Relaxed surfaces of W32N35Mo2 (Cmmm)

Miller indices refer to the conventional cell with roughly a = 4.1 Å, b = 94.5 Å, c = 4.1 Å. A slab's termination, or an adsorbate's site, needn't be the most stable one. Unless it was free, the lattice is the bulk crystal's, which may come from another functional.

A (010) slab (2 Mo, 35 N and 32 W atoms), relaxed in r2SCAN:
69
Lattice="4.0902 0 0 0 4.1049 0 0 0 60.0366" pbc="T T F"
Mo 0 0 7.537
N 2.045 0 7.463
N 0 2.052 7.463
W 2.045 0 9.4
W 0 2.052 9.397
N 2.045 2.052 9.538
W 0 0 11.579
N 2.045 0 11.571
N 0 2.052 11.572
W 2.045 0 13.583
W 0 2.052 13.581
N 2.045 2.052 13.625
W 0 0 15.665
N 2.045 0 15.665
N 0 2.052 15.666
W 2.045 0 17.704
W 0 2.052 17.704
N 2.045 2.052 17.714
W 0 0 19.763
N 2.045 0 19.763
N 0 2.052 19.763
W 2.045 0 21.812
W 0 2.052 21.812
N 2.045 2.052 21.814
W 0 0 23.864
N 2.045 0 23.865
N 0 2.052 23.865
W 2.045 0 25.916
W 0 2.052 25.916
N 2.045 2.052 25.916
W 0 0 27.967
N 2.045 0 27.967
N 0 2.052 27.967
W 2.045 0 30.018
W 0 2.052 30.018
N 2.045 2.052 30.018
W 0 0 32.07
N 2.045 0 32.07
N 0 2.052 32.07
W 2.045 0 34.121
W 0 2.052 34.121
N 2.045 2.052 34.121
W 0 0 36.172
N 2.045 0 36.172
N 0 2.052 36.172
W 2.045 0 38.225
W 0 2.052 38.225
N 2.045 2.052 38.222
W 0 0 40.273
N 2.045 0 40.273
N 0 2.052 40.273
W 2.045 0 42.332
W 0 2.052 42.333
N 2.045 2.052 42.323
W 0 0 44.372
N 2.045 0 44.371
N 0 2.052 44.371
N 2.045 2.052 46.412
W 2.045 0 46.454
W 0 2.052 46.455
W 0 0 48.457
N 2.045 0 48.466
N 0 2.052 48.465
N 2.045 2.052 50.499
W 2.045 0 50.637
W 0 2.052 50.639
Mo 0 0 52.5
N 2.045 0 52.574
N 0 2.052 52.573

A (010) slab with O added as an adsorbate (4 Mo, 70 N, 1 O and 64 W atoms), relaxed in r2SCAN with the first 126 atoms held:
139
Lattice="4.0902 4.1049 0 -4.0902 4.1049 0 0 0 60.0366" pbc="T T F"
N 0 2.052 6.213
N -2.045 4.105 6.213
N 2.045 4.105 6.213
N 0 6.157 6.213
Mo 0 0 6.287
Mo 0 4.105 6.287
W 0 2.052 8.147
W -2.045 4.105 8.15
W 2.045 4.105 8.15
W 0 6.157 8.147
N -2.045 2.052 8.288
N 2.045 2.052 8.288
W 0 0 10.329
N 0 2.052 10.322
N -2.045 4.105 10.321
W 0 4.105 10.329
N 2.045 4.105 10.321
N 0 6.157 10.322
W 0 2.052 12.331
W -2.045 4.105 12.333
W 2.045 4.105 12.333
W 0 6.157 12.331
N -2.045 2.052 12.375
N 2.045 2.052 12.375
W 0 0 14.415
N 0 2.052 14.416
N -2.045 4.105 14.415
W 0 4.105 14.415
N 2.045 4.105 14.415
N 0 6.157 14.416
N -2.045 2.052 16.464
W 0 2.052 16.454
N 2.045 2.052 16.464
W -2.045 4.105 16.454
W 2.045 4.105 16.454
W 0 6.157 16.454
W 0 0 18.513
N 0 2.052 18.513
N -2.045 4.105 18.513
W 0 4.105 18.513
N 2.045 4.105 18.513
N 0 6.157 18.513
N -2.045 2.052 20.564
W 0 2.052 20.562
N 2.045 2.052 20.564
W -2.045 4.105 20.562
W 2.045 4.105 20.562
W 0 6.157 20.562
W 0 0 22.614
N 0 2.052 22.615
N -2.045 4.105 22.615
W 0 4.105 22.614
N 2.045 4.105 22.615
N 0 6.157 22.615
N -2.045 2.052 24.666
W 0 2.052 24.666
N 2.045 2.052 24.666
W -2.045 4.105 24.666
W 2.045 4.105 24.666
W 0 6.157 24.666
W 0 0 26.717
N 0 2.052 26.717
N -2.045 4.105 26.717
W 0 4.105 26.717
N 2.045 4.105 26.717
N 0 6.157 26.717
N -2.045 2.052 28.768
W 0 2.052 28.768
N 2.045 2.052 28.768
W -2.045 4.105 28.768
W 2.045 4.105 28.768
W 0 6.157 28.768
W 0 0 30.82
N 0 2.052 30.82
N -2.045 4.105 30.82
W 0 4.105 30.82
N 2.045 4.105 30.82
N 0 6.157 30.82
N -2.045 2.052 32.871
W 0 2.052 32.871
N 2.045 2.052 32.871
W -2.045 4.105 32.871
W 2.045 4.105 32.871
W 0 6.157 32.871
W 0 0 34.922
N 0 2.052 34.922
N -2.045 4.105 34.922
W 0 4.105 34.922
N 2.045 4.105 34.922
N 0 6.157 34.922
N -2.045 2.052 36.972
W 0 2.052 36.975
N 2.045 2.052 36.972
W -2.045 4.105 36.975
W 2.045 4.105 36.975
W 0 6.157 36.975
W 0 0 39.023
N 0 2.052 39.023
N -2.045 4.105 39.023
W 0 4.105 39.023
N 2.045 4.105 39.023
N 0 6.157 39.023
N -2.045 2.052 41.073
W 0 2.052 41.083
N 2.045 2.052 41.073
W -2.045 4.105 41.082
W 2.045 4.105 41.082
W 0 6.157 41.083
W 0 0 43.122
N 0 2.052 43.121
N -2.045 4.105 43.121
W 0 4.105 43.122
N 2.045 4.105 43.121
N 0 6.157 43.121
N -2.045 2.052 45.162
W 0 2.052 45.205
N 2.045 2.052 45.162
W -2.045 4.105 45.204
W 2.045 4.105 45.204
W 0 6.157 45.205
W 0 0 47.207
N 0 2.052 47.215
N -2.045 4.105 47.216
W 0 4.105 47.207
N 2.045 4.105 47.216
N 0 6.157 47.215
N -2.048 6.15 49.273
W 0 6.079 49.326
N 2.046 6.151 49.273
W 0 2.131 49.365
W -1.969 4.107 49.356
W 1.967 4.107 49.355
N 0 1.972 51.27
N -2.105 4.101 51.272
N 2.102 4.101 51.273
Mo 0.004 4.2 51.276
N -0.001 6.195 51.281
Mo 0 0.041 51.836
O 0.002 0.05 53.508

A (010) slab (4 Mo, 70 N and 64 W atoms), relaxed in r2SCAN with the first 126 atoms held:
138
Lattice="4.0902 4.1049 0 -4.0902 4.1049 0 0 0 60.0366" pbc="T T F"
N 0 2.052 6.213
N -2.045 4.105 6.213
N 2.045 4.105 6.213
N 0 6.157 6.213
Mo 0 0 6.287
Mo 0 4.105 6.287
W 0 2.052 8.147
W -2.045 4.105 8.15
W 2.045 4.105 8.15
W 0 6.157 8.147
N -2.045 2.052 8.288
N 2.045 2.052 8.288
W 0 0 10.329
N 0 2.052 10.322
N -2.045 4.105 10.321
W 0 4.105 10.329
N 2.045 4.105 10.321
N 0 6.157 10.322
W 0 2.052 12.331
W -2.045 4.105 12.333
W 2.045 4.105 12.333
W 0 6.157 12.331
N -2.045 2.052 12.375
N 2.045 2.052 12.375
W 0 0 14.415
N 0 2.052 14.416
N -2.045 4.105 14.415
W 0 4.105 14.415
N 2.045 4.105 14.415
N 0 6.157 14.416
N -2.045 2.052 16.464
W 0 2.052 16.454
N 2.045 2.052 16.464
W -2.045 4.105 16.454
W 2.045 4.105 16.454
W 0 6.157 16.454
W 0 0 18.513
N 0 2.052 18.513
N -2.045 4.105 18.513
W 0 4.105 18.513
N 2.045 4.105 18.513
N 0 6.157 18.513
N -2.045 2.052 20.564
W 0 2.052 20.562
N 2.045 2.052 20.564
W -2.045 4.105 20.562
W 2.045 4.105 20.562
W 0 6.157 20.562
W 0 0 22.614
N 0 2.052 22.615
N -2.045 4.105 22.615
W 0 4.105 22.614
N 2.045 4.105 22.615
N 0 6.157 22.615
N -2.045 2.052 24.666
W 0 2.052 24.666
N 2.045 2.052 24.666
W -2.045 4.105 24.666
W 2.045 4.105 24.666
W 0 6.157 24.666
W 0 0 26.717
N 0 2.052 26.717
N -2.045 4.105 26.717
W 0 4.105 26.717
N 2.045 4.105 26.717
N 0 6.157 26.717
N -2.045 2.052 28.768
W 0 2.052 28.768
N 2.045 2.052 28.768
W -2.045 4.105 28.768
W 2.045 4.105 28.768
W 0 6.157 28.768
W 0 0 30.82
N 0 2.052 30.82
N -2.045 4.105 30.82
W 0 4.105 30.82
N 2.045 4.105 30.82
N 0 6.157 30.82
N -2.045 2.052 32.871
W 0 2.052 32.871
N 2.045 2.052 32.871
W -2.045 4.105 32.871
W 2.045 4.105 32.871
W 0 6.157 32.871
W 0 0 34.922
N 0 2.052 34.922
N -2.045 4.105 34.922
W 0 4.105 34.922
N 2.045 4.105 34.922
N 0 6.157 34.922
N -2.045 2.052 36.972
W 0 2.052 36.975
N 2.045 2.052 36.972
W -2.045 4.105 36.975
W 2.045 4.105 36.975
W 0 6.157 36.975
W 0 0 39.023
N 0 2.052 39.023
N -2.045 4.105 39.023
W 0 4.105 39.023
N 2.045 4.105 39.023
N 0 6.157 39.023
N -2.045 2.052 41.073
W 0 2.052 41.083
N 2.045 2.052 41.073
W -2.045 4.105 41.082
W 2.045 4.105 41.082
W 0 6.157 41.083
W 0 0 43.122
N 0 2.052 43.121
N -2.045 4.105 43.121
W 0 4.105 43.122
N 2.045 4.105 43.121
N 0 6.157 43.121
N -2.045 2.052 45.162
W 0 2.052 45.205
N 2.045 2.052 45.162
W -2.045 4.105 45.204
W 2.045 4.105 45.204
W 0 6.157 45.205
W 0 0 47.207
N 0 2.052 47.215
N -2.045 4.105 47.216
W 0 4.105 47.207
N 2.045 4.105 47.216
N 0 6.157 47.215
N -2.045 2.052 49.248
N -2.045 6.156 49.248
W 0.001 2.051 49.388
W -2.045 4.102 49.385
W 2.045 4.103 49.385
W 0 6.156 49.388
Mo 0.001 4.099 51.25
Mo 0 8.203 51.25
N 0 2.05 51.324
N -2.045 4.103 51.323
N 2.045 4.102 51.323
N 0 6.155 51.323
